Relaxed structures from a DFT study of these cases:
- an O vacancy with added F near the interface of HfO2/SiO2 on Si0.75Ge0.25(001) strained to Si
- an O vacancy near the interface of HfO2/SiO2 on Si0.75Ge0.25(001) strained to Si

They can include metastable forms and reference structures, such as a clean host or a free molecule. Learned potentials proposed many of the starting structures, and made any amorphous part.

A periodic cell (FGe22H4Hf33O129Si100, charge -3), relaxed in r2SCAN:
289
Lattice="10.8885 0 0 0 10.8885 0 1.0626 -0.3853 38.1647" pbc="T T T"
O 2.83 2.775 0.069
O 8.299 8.141 0.113
Si 4.035 3.874 0.234
Si 9.463 9.279 0.208
Si 1.587 1.756 0.34
Si 1.989 7.072 0.304
Si 4.062 9.396 0.296
Si 7.192 6.991 0.413
Si 7.489 1.81 0.504
Si 9.125 3.567 0.506
Ge 2.814 0.062 1.548
Si 0.232 8.145 1.497
Si 8.505 0.06 1.634
Si 5.661 2.784 1.606
Si 3.057 5.518 1.64
Ge 5.577 8.185 1.64
Ge 8.284 5.395 1.737
Ge 0.056 2.754 1.772
Si 4.284 1.383 2.937
Ge 1.546 4.219 2.999
Si 9.798 6.793 2.957
Si 1.503 9.523 2.973
Ge 7.013 9.622 2.974
Si 6.894 4.095 3.138
Si 4.321 6.811 3.117
Si 9.753 1.292 3.18
Ge 2.92 2.736 4.349
Ge 8.396 8.16 4.339
Si 5.598 0.048 4.365
Si 8.327 2.712 4.405
Si 0.183 5.512 4.428
Si 2.895 8.201 4.359
Si 5.631 5.481 4.506
Si 0.246 10.841 4.459
Si 6.96 1.373 5.743
Si 1.549 6.856 5.747
Si 1.573 1.365 5.79
Si 4.243 4.107 5.777
Si 9.713 4.094 5.764
Si 7.029 6.834 5.807
Si 9.728 9.522 5.771
Si 4.269 9.55 5.755
Si 2.949 0.044 7.144
Ge 8.335 0.006 7.125
Ge 5.592 2.715 7.131
Si 11.076 2.725 7.132
Ge 2.886 5.477 7.147
Si 8.393 5.477 7.146
Si 5.647 8.193 7.137
Ge 11.053 8.148 7.158
Si 9.718 1.374 8.512
Si 1.518 4.09 8.53
Ge 6.983 4.124 8.518
Si 4.312 6.815 8.514
Ge 1.555 9.57 8.526
Si 4.271 1.364 8.573
Si 9.704 6.797 8.581
Si 6.985 9.532 8.551
Si 5.658 0.019 9.924
Si 11.016 0.001 9.889
Ge 8.342 2.715 9.932
Si 2.921 2.777 9.889
Si 11.069 5.435 9.922
Si 5.614 5.466 9.922
Ge 2.967 8.171 9.917
Si 8.345 8.182 9.928
Si 1.524 1.385 11.132
Si 4.29 4.104 11.335
Si 9.672 4.131 11.29
Si 1.567 6.789 11.265
Si 6.96 6.825 11.27
Si 4.343 9.547 11.293
Si 9.689 9.541 11.335
Si 6.983 1.343 11.364
Ge 2.894 0.058 12.523
Ge 11.011 2.651 12.536
Si 11.109 8.135 12.617
Si 5.623 2.711 12.742
Si 2.946 5.511 12.68
Ge 8.321 5.517 12.714
Ge 5.682 8.188 12.749
Si 8.299 -0.027 12.764
Ge 1.52 4.066 13.874
Si 1.574 9.547 13.913
Si 4.239 1.303 14.054
Si 9.747 1.285 14.051
Si 6.963 4.083 14.133
Si 9.714 6.954 14.085
Si 4.204 6.898 14.157
Ge 7.091 9.465 14.361
Si 2.536 2.42 15.203
Si 10.867 5.251 15.188
Si 8.704 2.956 15.286
Si 3.261 8.765 15.349
Si 5.078 10.395 15.349
Si 11.262 0.013 15.383
Si 5.765 5.696 15.415
O 1.44 1.308 15.633
Si 9.179 8.773 15.562
O 9.778 4.121 15.757
F 6.949 6.709 15.826
H 0.776 5.807 16.306
O 8.189 2.183 16.64
O 3.01 3.196 16.558
H 5.271 -0.05 16.763
O 5.103 5.363 16.87
O 2.567 8.643 16.867
O 0.474 10.343 16.955
O 9.062 8.125 17.129
Si 1.415 9.338 17.803
O 6.479 3.508 18.037
Si 7.874 2.688 18.142
Si 2.587 3.286 18.111
O 10.094 5.889 18.163
O 1.072 3.898 18.252
Si 5.308 4.595 18.27
Si 9.893 7.492 18.36
O 11.361 8.183 18.456
O 9.228 3.454 18.644
O 2.709 1.815 18.745
O 3.823 4.141 18.765
Si 10.519 4.46 18.809
O 2.139 10.146 19.013
O 7.473 1.465 19.099
O 5.932 5.511 19.456
Si 2.171 0.697 19.77
O 9.067 7.696 19.779
O 0.65 1.186 20.103
O 6.708 10.022 20.106
Si 7.583 0.491 20.374
O 10.735 4.694 20.385
O 9.185 0.209 20.515
Si 6.394 5.141 20.971
O 3.036 0.609 21.114
Si 10.412 0.978 21.211
O 7.842 4.497 21.25
Si 9.239 7.942 21.372
Hf 6.027 8.761 21.447
O 5.295 4.115 21.617
O 6.391 6.619 21.663
O 10.41 8.901 21.732
O 7.17 1.139 21.783
O 3.291 5.721 21.872
O 10.037 2.371 22.031
Hf 9.744 4.417 22.004
O 4.165 8.203 22.044
O 9.352 6.538 22.241
O 7.889 8.521 22.184
O 1.569 7.654 22.325
O 2.847 3.133 22.359
Si 3.913 4.324 22.401
O 10.975 0.221 22.529
Si 3.037 7.157 22.546
O 5.486 10.203 22.721
Hf 3.184 1.074 23.06
O 11.299 4.76 23.326
Hf 0.713 9.207 23.287
O 2.592 9.928 23.447
Hf 7.6 6.608 23.481
O 5.046 1.955 23.649
Hf 6.648 0.808 23.675
O 1.514 1.785 23.893
O 6.472 4.999 24
Hf 10.413 1.509 24.128
O 8.408 1.996 24.149
O 3.89 4.541 24.066
O 8.858 4.848 24.12
O 3.364 7.182 24.219
O 5.898 7.596 24.189
Hf 4.45 9.181 24.26
Hf 1.874 3.747 24.389
O 11.463 7.805 24.819
Hf 10.451 5.995 24.891
O 8.731 7.441 24.939
O 10.623 10.575 24.919
O 6.185 10.132 25.066
O 3.711 0.36 25.151
Hf 7.485 3.586 25.176
Hf 5.05 5.933 25.161
O 10.964 3.056 25.454
O 1.387 5.475 25.645
O 6.581 1.663 25.699
Hf 4.488 2.258 25.727
O 5.596 4.043 26.147
O 2.658 3.013 26.177
Hf 2.154 7.321 26.175
O 3.705 8.786 26.174
O 6.686 6.309 26.499
O 3.764 6.04 26.691
O 8.561 9.784 26.683
O 9.788 6.003 26.77
Hf 6.748 -0.21 26.91
Hf 8.284 7.613 26.923
O 1.419 0.767 27.026
O 1.265 9.118 27.025
Hf 10.49 10.398 26.956
Hf 3.029 10.518 27.017
O 7.989 3.771 27.068
O 9.891 1.434 27.22
Hf 0.909 2.71 27.338
O 4.693 0.893 27.481
O 6.476 8.828 27.725
Hf 6.486 4.929 28.045
O 1.927 6.91 28.24
O 9.969 7.977 28.156
O 7.239 1.143 28.369
O 10.353 3.918 28.384
Hf 8.841 2.5 28.526
O 2.169 3.839 28.531
O 4.851 3.738 28.67
Hf 3.373 5.477 28.665
O 8.016 6.186 28.706
Hf 9.941 5.869 28.883
O 5.214 6.416 29.022
O 2.758 9.729 28.999
Hf 0.835 8.524 29.123
O 10.602 10.336 29.056
Hf 5.542 1.897 29.304
O 0.904 1.874 29.529
Hf 5.746 8.349 29.537
O 7.262 3.483 29.553
O 5.374 10.497 29.821
O 3.69 1.515 30.041
O 11.036 6.962 30.272
O 9.25 1.89 30.435
Hf 2.337 2.987 30.367
O 7.363 8.227 30.525
O 2.899 5.145 30.567
Hf 10.876 0.502 30.742
Hf 3.566 10.367 30.659
O 9.503 4.669 30.915
O 0.936 9.372 31.048
O 4.373 8.479 31.05
O 5.82 2.509 31.384
Hf 7.892 3.245 31.529
O 1.928 0.865 31.77
O 1.03 3.702 31.819
Si 10.545 4.509 32.125
Si 7.689 8.42 32.091
O 3.477 3.387 32.24
O 7.048 4.934 32.227
Hf 11.145 7.88 32.284
O 9.855 0.097 32.439
O 2.363 7.223 32.429
O 9.151 7.865 32.362
O 7.432 9.964 32.476
Hf 2.483 5.192 32.615
Si 4.815 2.608 32.666
O 7.782 1.719 32.788
O 11.205 5.825 32.783
O 6.483 7.599 32.91
O 3.197 9.846 32.871
Si 8.382 0.259 33.079
Si 2.735 0.484 33.15
O 4.246 1.128 33.053
O 4.706 5.954 33.101
Hf 4.031 7.961 33.107
O 9.745 3.589 33.234
Si 6.354 5.946 33.24
O 5.422 3.327 34.003
O 11.172 8.729 34.086
O 1.907 0.787 34.468
O 2.424 5.195 34.582
O 8.24 0.072 34.703
O 7.168 5.843 34.654
Si 9.96 3.437 34.89
O 3.399 7.612 34.974
O 11.489 2.888 35.224
O 8.769 2.507 35.427
O 9.616 4.917 35.432
O 9.238 7.47 35.392
O 3.467 2.55 35.482
Si 5.094 2.806 35.531
Si 10.738 8.141 35.517
Si 1.938 1.964 35.593
Si 8.466 6.064 35.62
Si 2.423 6.449 35.6
Si 7.783 1.24 35.723
O 6.171 1.57 35.663
O 11.8 6.975 35.869
O 5.428 3.796 36.784
O 10.798 9.21 36.769
O 1.847 1.264 37.049
O 2.825 5.874 37.069
O 7.843 5.992 37.115
O 8.098 0.766 37.222
H 5.779 9.583 37.252
H 10.684 3.623 37.352
O 4.011 7.916 37.968

A periodic cell (FGe22H4Hf33O129Si100, charge -1), relaxed in r2SCAN:
289
Lattice="10.8885 0 0 0 10.8885 0 1.0626 -0.3853 38.1647" pbc="T T T"
O 2.854 2.768 0.059
O 8.324 8.137 0.108
Si 4.056 3.869 0.224
Si 9.484 9.277 0.202
Si 1.606 1.753 0.33
Si 2.008 7.066 0.297
Si 4.082 9.392 0.272
Si 7.216 6.987 0.404
Si 7.513 1.808 0.489
Si 9.155 3.576 0.481
Ge 2.842 0.06 1.535
Si 0.255 8.147 1.497
Si 8.524 0.057 1.634
Si 5.688 2.78 1.603
Si 3.078 5.512 1.635
Ge 5.6 8.19 1.627
Ge 8.319 5.396 1.728
Ge 0.08 2.763 1.763
Si 4.309 1.38 2.934
Ge 1.571 4.217 2.997
Si 9.823 6.796 2.959
Si 1.534 9.528 2.966
Ge 7.033 9.619 2.97
Si 6.93 4.096 3.127
Si 4.346 6.812 3.103
Si 9.78 1.298 3.17
Ge 8.418 8.165 4.346
Si 5.628 0.048 4.371
Ge 2.95 2.743 4.353
Si 8.358 2.718 4.423
Si 0.216 5.515 4.433
Si 2.925 8.205 4.365
Si 0.274 -0.039 4.463
Si 5.662 5.476 4.5
Si 1.605 1.374 5.793
Si 6.991 1.374 5.753
Si 4.278 4.11 5.781
Si 9.747 4.101 5.775
Si 7.05 6.831 5.809
Si 1.582 6.86 5.754
Si 9.759 9.527 5.771
Si 4.299 9.553 5.764
Ge 8.375 0.011 7.134
Si 0.229 2.738 7.148
Ge 5.626 2.722 7.145
Si 2.981 0.052 7.158
Ge 2.927 5.486 7.155
Si 8.411 5.476 7.158
Si 5.673 8.194 7.154
Ge 11.085 8.156 7.17
Si 9.761 1.38 8.522
Si 1.565 4.106 8.536
Ge 7.014 4.123 8.542
Si 4.338 6.821 8.541
Si 7.024 9.534 8.547
Ge 1.589 9.58 8.539
Si 4.305 1.373 8.585
Si 9.722 6.804 8.581
Si 5.706 0.015 9.919
Si 11.058 0.014 9.913
Ge 8.386 2.704 9.947
Si 2.964 2.798 9.902
Si 11.091 5.445 9.912
Si 5.644 5.466 9.948
Ge 2.986 8.188 9.944
Si 8.371 8.191 9.939
Si 1.573 1.402 11.148
Si 9.726 4.124 11.283
Si 1.547 6.816 11.266
Si 7.006 6.831 11.286
Si 4.405 9.552 11.297
Si 7.023 1.328 11.37
Si 4.318 4.112 11.368
Si 9.71 9.554 11.35
Ge 3.004 0.115 12.511
Ge 11.07 2.671 12.562
Si 2.946 5.569 12.648
Si 5.718 2.724 12.739
Ge 8.351 5.476 12.696
Si 11.123 8.194 12.661
Si 8.358 -0.019 12.807
Ge 5.682 8.144 12.774
Ge 1.598 4.091 13.883
Si 1.676 9.601 13.864
Si 9.774 1.342 14.093
Si 4.338 1.353 14.073
Si 9.78 6.858 14.063
Si 6.958 4.156 14.151
Si 4.237 6.831 14.181
Ge 7.044 9.503 14.342
Si 2.75 2.582 15.235
Si 10.934 5.21 15.226
Si 0.61 0.221 15.285
Si 8.678 3.023 15.303
Si 4.958 4.871 15.264
Si 3.284 8.725 15.322
Si 5.061 10.399 15.378
Si 8.339 7.885 15.626
O 1.645 1.412 15.684
O 9.813 4.124 15.809
F 7.235 6.773 15.971
H 0.8 5.816 16.346
O 8.103 2.284 16.655
O 3.013 3.264 16.694
O 11.259 10.29 16.706
H 5.297 -0.073 16.794
O 2.501 8.629 16.811
O 5.141 5.339 16.875
O 8.969 8.161 17.129
Si 1.327 9.375 17.66
Si 7.82 2.731 18.175
Si 2.552 3.394 18.214
O 6.388 3.48 18.229
O 10.036 5.954 18.175
O 1.021 3.974 18.298
Si 5.266 4.65 18.304
Si 9.825 7.548 18.367
O 11.261 8.289 18.405
O 9.169 3.52 18.676
Si 10.459 4.521 18.819
O 2.034 10.264 18.825
O 2.669 1.943 18.893
O 3.771 4.269 18.872
O 7.543 1.442 19.097
O 5.916 5.609 19.458
Si 2.051 0.724 19.715
O 9.027 7.774 19.801
O 11.405 1.175 20.048
O 6.633 10.071 20.147
Si 7.509 0.541 20.415
O 10.678 4.768 20.4
O 9.08 0.204 20.71
Si 6.354 5.187 20.957
O 2.879 0.519 21.089
Si 10.368 0.992 21.241
O 7.798 4.534 21.263
Si 9.184 7.989 21.398
Hf 5.976 8.784 21.458
O 5.259 4.15 21.598
O 6.349 6.65 21.689
O 7.006 1.24 21.78
O 3.222 5.745 21.841
O 10.342 8.948 21.805
Hf 9.685 4.447 21.993
O 10.027 2.399 22.064
O 4.13 8.22 22.08
O 9.301 6.573 22.249
O 7.827 8.558 22.212
O 2.825 3.127 22.341
O 1.529 7.687 22.338
Si 3.865 4.35 22.354
O 11.05 0.273 22.529
Si 2.992 7.171 22.55
O 5.389 10.256 22.738
Hf 3.117 1.017 22.972
O 11.268 4.8 23.318
Hf 0.68 9.226 23.317
Hf 7.56 6.616 23.488
O 2.574 9.935 23.49
Hf 6.556 0.848 23.673
O 4.88 1.946 23.748
O 1.571 1.808 23.925
O 3.824 4.582 24.017
O 6.45 4.989 23.991
Hf 10.418 1.533 24.129
O 8.839 4.854 24.122
O 8.389 1.972 24.157
O 3.328 7.185 24.226
O 5.865 7.594 24.224
Hf 1.827 3.822 24.34
Hf 4.435 9.172 24.287
O 11.441 7.818 24.847
Hf 10.411 6.021 24.896
O 8.708 7.438 24.95
O 10.614 10.595 24.912
O 6.206 10.142 25.049
O 3.701 0.334 25.232
Hf 7.487 3.593 25.177
Hf 5.022 5.905 25.152
O 10.977 3.068 25.433
O 1.362 5.471 25.636
O 6.565 1.662 25.702
Hf 4.526 2.189 25.883
O 2.702 3.003 26.07
O 5.574 3.999 26.106
Hf 2.143 7.306 26.178
O 3.703 8.762 26.197
O 6.683 6.26 26.495
O 3.744 6.008 26.678
O 8.587 9.756 26.687
O 9.769 5.983 26.772
Hf 6.805 -0.252 26.909
Hf 8.282 7.573 26.941
O 1.441 0.763 27.019
O 1.27 9.11 27.038
Hf 10.506 10.404 26.96
O 7.982 3.744 27.071
Hf 3.008 10.463 27.067
O 9.909 1.438 27.2
Hf 0.926 2.703 27.321
O 4.681 0.882 27.518
O 6.473 8.812 27.715
Hf 6.496 4.903 28.058
O 1.933 6.893 28.24
O 9.963 7.936 28.178
O 7.253 1.123 28.35
O 10.376 3.902 28.365
Hf 8.863 2.484 28.539
O 2.225 3.782 28.485
O 4.889 3.662 28.627
Hf 3.368 5.459 28.66
O 8.01 6.161 28.715
Hf 9.942 5.844 28.91
O 5.212 6.38 29.014
O 2.76 9.709 29.033
O 10.604 10.321 29.044
Hf 0.822 8.499 29.142
Hf 5.585 1.867 29.365
O 0.911 1.856 29.512
Hf 5.752 8.32 29.547
O 7.286 3.456 29.566
O 5.4 10.478 29.828
O 3.714 1.495 30.055
O 11.054 6.925 30.275
O 9.265 1.868 30.435
Hf 2.345 2.957 30.362
O 2.892 5.1 30.546
O 7.371 8.196 30.522
Hf 10.888 0.479 30.749
Hf 3.595 10.352 30.684
O 9.525 4.655 30.893
O 4.39 8.458 31.047
O 0.907 9.348 31.051
O 5.837 2.493 31.397
Hf 7.916 3.231 31.555
O 1.936 0.842 31.762
O 1.04 3.673 31.813
Si 10.561 4.49 32.113
Si 7.698 8.392 32.092
O 3.487 3.365 32.233
O 7.06 4.919 32.223
Hf 11.152 7.855 32.304
O 9.867 0.082 32.438
O 2.379 7.197 32.417
O 9.158 7.83 32.357
O 7.449 9.939 32.465
Hf 2.498 5.169 32.622
Si 4.82 2.587 32.673
O 7.789 1.691 32.784
O 11.219 5.798 32.781
O 6.486 7.578 32.906
O 3.199 9.823 32.86
O 4.252 1.1 33.036
Si 8.392 0.233 33.081
O 4.711 5.929 33.095
Hf 4.04 7.936 33.118
Si 2.737 0.461 33.151
O 9.736 3.572 33.208
Si 6.361 5.925 33.242
O 5.434 3.307 34.001
O 11.185 8.715 34.087
O 1.913 0.768 34.466
O 2.427 5.178 34.58
O 8.245 0.048 34.701
O 7.175 5.827 34.652
Si 9.964 3.421 34.873
O 3.401 7.591 34.97
O 11.494 2.872 35.196
O 8.771 2.492 35.404
O 9.626 4.903 35.406
O 9.248 7.459 35.383
O 3.476 2.536 35.466
Si 5.103 2.789 35.532
Si 10.745 8.13 35.52
Si 1.945 1.954 35.585
Si 8.478 6.051 35.613
Si 2.425 6.43 35.603
Si 7.79 1.224 35.715
O 6.178 1.551 35.661
O 11.805 6.959 35.868
O 5.444 3.789 36.773
O 10.814 9.206 36.762
O 1.855 1.267 37.044
O 2.836 5.859 37.067
O 7.868 5.976 37.111
O 8.121 0.76 37.212
H 5.793 9.575 37.225
H 10.71 3.619 37.322
O 4.033 7.905 37.955

A periodic cell (FGe22H4Hf33O129Si100, charge -1), relaxed in r2SCAN:
289
Lattice="10.8885 0 0 0 10.8885 0 1.0626 -0.3853 38.1647" pbc="T T T"
O 2.812 2.776 0.069
O 8.277 8.147 0.11
Si 4.022 3.868 0.228
Si 9.449 9.276 0.2
Si 1.568 1.755 0.333
Si 1.968 7.063 0.301
Si 4.032 9.398 0.278
Si 7.176 6.989 0.399
Si 7.474 1.808 0.495
Si 9.109 3.579 0.487
Ge 2.795 0.065 1.545
Si 0.209 8.143 1.503
Si 8.485 0.056 1.638
Si 5.645 2.78 1.612
Si 3.041 5.513 1.642
Ge 5.554 8.19 1.622
Ge 8.271 5.4 1.732
Ge 10.924 2.764 1.762
Si 4.256 1.387 2.942
Ge 1.521 4.223 2.999
Si 9.768 6.801 2.967
Si 1.482 9.533 2.972
Ge 6.981 9.623 2.968
Si 6.88 4.105 3.134
Si 4.302 6.821 3.11
Si 9.732 1.306 3.175
Si 5.574 0.052 4.373
Ge 2.892 2.747 4.36
Si 8.309 2.726 4.427
Si 0.162 5.519 4.436
Si 2.873 8.212 4.37
Ge 8.358 8.17 4.351
Si 0.219 -0.032 4.472
Si 5.615 5.487 4.514
Si 1.545 1.383 5.809
Si 6.933 1.383 5.751
Si 4.217 4.122 5.781
Si 9.692 4.111 5.784
Si 6.997 6.846 5.834
Si 1.523 6.87 5.755
Si 9.694 9.535 5.772
Si 4.242 9.565 5.771
Ge 8.309 0.018 7.135
Ge 5.569 2.736 7.141
Si 2.921 0.058 7.171
Si 11.053 2.748 7.167
Ge 2.861 5.495 7.157
Si 8.368 5.488 7.179
Si 5.606 8.212 7.174
Ge 11.02 8.165 7.167
Si 9.681 1.387 8.528
Ge 6.948 4.138 8.544
Si 4.253 6.84 8.549
Ge 1.51 9.588 8.542
Si 4.248 1.395 8.586
Si 1.5 4.126 8.552
Si 9.683 6.818 8.607
Si 6.961 9.557 8.566
Si 10.974 0.018 9.915
Si 5.642 0.056 9.935
Si 2.903 2.815 9.906
Si 5.576 5.492 9.94
Si 8.312 8.203 9.945
Ge 8.307 2.717 9.955
Si 11.063 5.472 9.96
Ge 2.878 8.183 9.958
Si 1.493 1.419 11.126
Si 9.657 4.138 11.277
Si 6.933 6.843 11.281
Si 4.298 9.58 11.254
Si 6.951 1.365 11.414
Si 4.259 4.145 11.366
Si 1.493 6.834 11.381
Si 9.648 9.549 11.368
Ge 2.882 0.108 12.489
Ge 11.013 2.694 12.547
Ge 8.318 5.521 12.683
Si 2.946 5.566 12.739
Ge 5.608 8.224 12.702
Si 8.274 -0.027 12.807
Si 5.616 2.777 12.774
Si 10.965 8.153 12.757
Ge 1.47 4.149 13.909
Si 1.577 9.59 13.87
Si 4.198 1.371 14.028
Si 9.72 1.334 14.05
Si 6.969 4.163 14.155
Si 4.263 6.929 14.212
Si 9.48 6.964 14.209
Ge 6.931 9.511 14.326
Si 2.572 2.543 15.195
Si 10.787 5.317 15.211
Si 0.502 0.203 15.289
Si 8.68 2.996 15.305
Si 3.215 8.791 15.34
Si 6.044 5.95 15.442
Si 4.975 10.479 15.355
O 1.513 1.414 15.743
O 9.77 4.131 15.81
Si 7.657 7.76 15.909
H 0.71 5.887 16.313
O 3.115 3.287 16.54
O 8.179 2.196 16.65
O 11.132 10.283 16.705
H 5.22 0.048 16.752
O 2.409 8.662 16.809
O 5.349 5.53 16.892
F 6.479 8.317 16.977
O 8.816 7.781 17.134
Si 1.209 9.372 17.657
Si 2.689 3.365 18.091
O 6.577 3.583 18.114
Si 7.926 2.694 18.162
O 1.163 3.94 18.249
Si 5.422 4.704 18.255
O 10.126 5.837 18.266
Si 9.763 7.409 18.366
O 11.137 8.27 18.357
O 2.778 1.893 18.747
O 9.325 3.377 18.672
O 3.925 4.234 18.719
Si 10.596 4.405 18.839
O 1.907 10.271 18.825
O 7.5 1.472 19.115
O 5.988 5.598 19.49
Si 2.099 0.757 19.655
O 9.014 7.66 19.832
O 0.622 1.331 20.062
O 6.738 10.042 20.151
Si 7.591 0.524 20.402
O 10.81 4.608 20.427
O 9.19 0.244 20.601
O 2.957 0.534 21.012
Si 6.415 5.151 20.98
Si 10.449 1.023 21.213
O 7.863 4.497 21.255
Si 9.217 7.938 21.408
Hf 6.041 8.749 21.433
O 5.31 4.111 21.601
O 6.402 6.609 21.719
O 7.125 1.185 21.799
O 3.279 5.718 21.828
O 10.366 8.923 21.785
Hf 9.747 4.425 21.997
O 10.056 2.375 22.1
O 4.192 8.189 22.072
O 7.87 8.515 22.233
O 2.864 3.107 22.317
Si 3.911 4.321 22.348
O 9.36 6.537 22.282
O 1.584 7.67 22.298
O 11.123 0.255 22.48
Si 3.043 7.146 22.532
O 5.458 10.212 22.718
Hf 3.149 0.999 22.917
O 11.313 4.786 23.324
Hf 0.727 9.201 23.28
O 2.625 9.92 23.441
Hf 7.597 6.588 23.512
Hf 6.604 0.809 23.671
O 4.914 1.897 23.718
O 1.619 1.786 23.908
O 3.863 4.545 24.012
O 6.487 4.953 23.996
Hf 10.461 1.504 24.111
O 8.878 4.823 24.141
O 8.432 1.935 24.182
O 3.363 7.155 24.209
O 5.901 7.56 24.243
Hf 1.864 3.795 24.34
Hf 4.475 9.145 24.267
O 11.489 7.793 24.815
Hf 10.446 6.003 24.896
O 10.655 10.561 24.884
O 8.748 7.421 24.962
O 6.235 10.111 25.046
O 3.728 0.301 25.225
Hf 7.523 3.56 25.182
Hf 5.053 5.872 25.154
O 11.014 3.032 25.421
O 1.392 5.444 25.64
O 6.587 1.632 25.695
Hf 4.55 2.154 25.857
O 2.732 2.979 26.07
O 5.601 3.966 26.11
Hf 2.175 7.283 26.168
O 3.728 8.738 26.178
O 6.714 6.231 26.496
O 3.773 5.986 26.676
O 8.616 9.736 26.682
O 9.805 5.962 26.776
Hf 8.309 7.55 26.947
Hf 10.536 10.385 26.941
Hf 6.834 10.614 26.905
O 1.466 0.739 27.008
O 1.293 9.084 27.026
O 8.008 3.72 27.077
Hf 3.035 10.439 27.052
O 9.933 1.415 27.193
Hf 0.951 2.679 27.315
O 4.698 0.87 27.512
O 6.497 8.793 27.715
Hf 6.519 4.88 28.06
O 1.958 6.874 28.233
O 9.983 7.914 28.183
O 7.271 1.1 28.348
O 10.399 3.875 28.364
Hf 8.887 2.457 28.537
O 2.244 3.761 28.483
O 4.907 3.654 28.641
Hf 3.391 5.438 28.658
O 8.036 6.134 28.717
Hf 9.967 5.818 28.909
O 5.233 6.365 29.013
O 2.782 9.687 29.024
O 10.63 10.301 29.029
Hf 0.844 8.478 29.134
Hf 5.599 1.848 29.36
O 0.927 1.833 29.507
Hf 5.762 8.306 29.543
O 7.305 3.428 29.564
O 5.411 10.464 29.826
O 3.728 1.48 30.054
O 11.077 6.904 30.273
O 9.282 1.845 30.435
Hf 2.356 2.94 30.359
O 2.899 5.087 30.543
O 7.381 8.184 30.517
Hf 10.9 0.456 30.741
Hf 3.604 10.336 30.678
O 9.538 4.635 30.89
O 4.402 8.445 31.048
O 0.924 9.33 31.044
O 5.848 2.473 31.398
Hf 7.928 3.211 31.552
O 1.945 0.826 31.758
O 1.05 3.656 31.813
Si 10.572 4.473 32.112
Si 7.708 8.373 32.088
O 3.497 3.351 32.227
O 7.065 4.898 32.218
O 9.167 7.806 32.349
Hf 11.161 7.839 32.297
O 9.879 0.059 32.434
O 2.386 7.184 32.417
O 7.461 9.918 32.471
Hf 2.508 5.155 32.618
Si 4.828 2.573 32.671
O 7.803 1.671 32.781
O 11.228 5.783 32.779
O 6.494 7.558 32.899
O 3.207 9.809 32.861
O 4.257 1.089 33.042
Si 8.406 0.214 33.08
Si 2.743 0.448 33.149
O 4.714 5.914 33.089
Hf 4.047 7.923 33.117
O 9.74 3.561 33.207
Si 6.365 5.906 33.234
O 5.431 3.298 34.002
O 11.18 8.703 34.082
O 1.911 0.757 34.46
O 2.43 5.166 34.579
O 7.172 5.809 34.647
O 8.251 0.039 34.703
Si 9.96 3.412 34.872
O 3.405 7.577 34.97
O 11.489 2.863 35.198
O 8.764 2.484 35.403
O 9.62 4.893 35.407
O 9.241 7.447 35.381
O 3.469 2.521 35.469
Si 5.096 2.777 35.531
Si 10.739 8.12 35.515
Si 1.937 1.941 35.581
Si 8.471 6.039 35.609
Si 2.423 6.42 35.6
Si 7.785 1.216 35.711
O 6.172 1.541 35.656
O 11.802 6.953 35.864
O 5.426 3.774 36.778
O 10.795 9.193 36.761
O 1.834 1.256 37.041
O 2.82 5.851 37.071
O 7.851 5.97 37.105
O 8.102 0.758 37.214
H 5.739 9.585 37.231
H 10.664 3.62 37.327
O 3.976 7.917 37.964
